Relaxed structures from a DFT study of gaseous InCl3(PMe3); name: trichloro(trimethylphosphine)indium

They can include metastable forms and fragments. An ion may have rearranged or come apart. Learned potentials proposed many of the starting structures.

The neutral form of InCl3(PMe3) (3 C, 3 Cl, 9 H, 1 In and 1 P atoms, singlet), relaxed in ωB97X-D3(BJ):
17
pbc="F F F"
In 1.496 -0.501 -1.804
Cl 0.148 -0.122 -3.676
Cl 3.195 1.057 -1.415
Cl 2.023 -2.734 -1.355
C -1.597 -0.963 0.025
P -0.089 0.03 0.101
C -0.598 1.764 0.096
C 0.673 -0.291 1.708
H -1.324 -2.028 0.065
H -2.277 -0.723 0.856
H -2.1 -0.771 -0.934
H -1.104 1.984 -0.855
H 0.3 2.396 0.165
H -1.273 1.985 0.936
H -0.021 -0.067 2.532
H 1.575 0.331 1.803
H 0.975 -1.347 1.752

The cation of InCl3(PMe3) (3 C, 3 Cl, 9 H, 1 In and 1 P atoms, charge +1, doublet), relaxed in ωB97X-D3(BJ):
17
pbc="F F F"
In 3.189 -1.142 1.096
Cl 2.629 1.018 0.51
Cl 1.307 -2.436 0.767
Cl 5.192 -1.853 1.83
C -1.861 -0.853 0.478
P -0.479 0.178 -0.011
C -0.067 -0.062 -1.736
C -0.819 1.901 0.346
H -2.763 -0.519 -0.062
H -1.647 -1.902 0.23
H -2.031 -0.761 1.56
H 0.172 -1.12 -1.912
H 0.796 0.565 -1.998
H -0.934 0.227 -2.353
H 0.027 2.522 0.023
H -0.98 2.034 1.425
H -1.731 2.204 -0.197

The anion of InCl3(PMe3) (3 C, 3 Cl, 9 H, 1 In and 1 P atoms, charge -1, doublet), relaxed in ωB97X-D3(BJ):
17
pbc="F F F"
In -2.601 -0.616 -0.035
Cl -1.657 -2.885 -0.737
Cl -2.62 1.241 -1.787
Cl -2.392 0.067 2.421
C 0.313 1.705 0.479
P -0.044 -0.01 0
C 0.792 -0.21 -1.599
C 0.943 -1.011 1.151
H 1.394 1.917 0.479
H -0.107 1.872 1.482
H -0.204 2.37 -0.228
H 1.861 0.051 -1.542
H 0.674 -1.256 -1.917
H 0.283 0.434 -2.331
H 0.828 -2.067 0.867
H 2.008 -0.727 1.135
H 0.529 -0.875 2.161

The neutral form of InCl2(PMe3) (3 C, 2 Cl, 9 H, 1 In and 1 P atoms, doublet), relaxed in ωB97X-D3(BJ):
16
pbc="F F F"
In -2.175 -1.617 0.138
Cl -1.309 -2.8 -1.758
Cl -1.302 -2.47 2.198
C 1.301 -0.837 0.08
P -0.238 0.109 -0.006
C -0.145 1.052 -1.549
C -0.14 1.316 1.342
H 2.179 -0.176 0.018
H 1.311 -1.559 -0.749
H 1.313 -1.397 1.025
H 0.78 1.647 -1.599
H -0.171 0.341 -2.388
H -1.014 1.721 -1.63
H -0.16 0.771 2.297
H 0.782 1.913 1.277
H -1.011 1.987 1.304

The cation of InCl2(PMe3) (3 C, 2 Cl, 9 H, 1 In and 1 P atoms, charge +1, singlet), relaxed in ωB97X-D3(BJ):
16
pbc="F F F"
In -1.672 -1.799 0.165
Cl -2.334 -2.601 -1.851
Cl -2.269 -2.4 2.266
C 1.69 -0.644 0.064
P 0.025 0.042 0.003
C -0.171 0.919 -1.556
C -0.158 1.203 1.367
H 2.422 0.174 -0.014
H 1.842 -1.342 -0.772
H 1.846 -1.175 1.015
H 0.605 1.695 -1.646
H -0.079 0.21 -2.392
H -1.163 1.392 -1.6
H -0.054 0.67 2.324
H 0.618 1.98 1.296
H -1.149 1.677 1.33

The anion of InCl2(PMe3) (3 C, 2 Cl, 9 H, 1 In and 1 P atoms, charge -1, singlet), relaxed in ωB97X-D3(BJ):
16
pbc="F F F"
In -2.553 -1.738 0.17
Cl -1.088 -2.648 -1.829
Cl -1.049 -2.368 2.246
C 1.252 -0.842 0.073
P -0.336 0.045 0.003
C -0.139 1.04 -1.522
C -0.121 1.3 1.319
H 2.107 -0.149 0.004
H 1.27 -1.565 -0.754
H 1.282 -1.404 1.017
H 0.805 1.609 -1.535
H -0.164 0.344 -2.374
H -0.985 1.738 -1.622
H -0.136 0.772 2.285
H 0.823 1.861 1.219
H -0.966 2.006 1.3
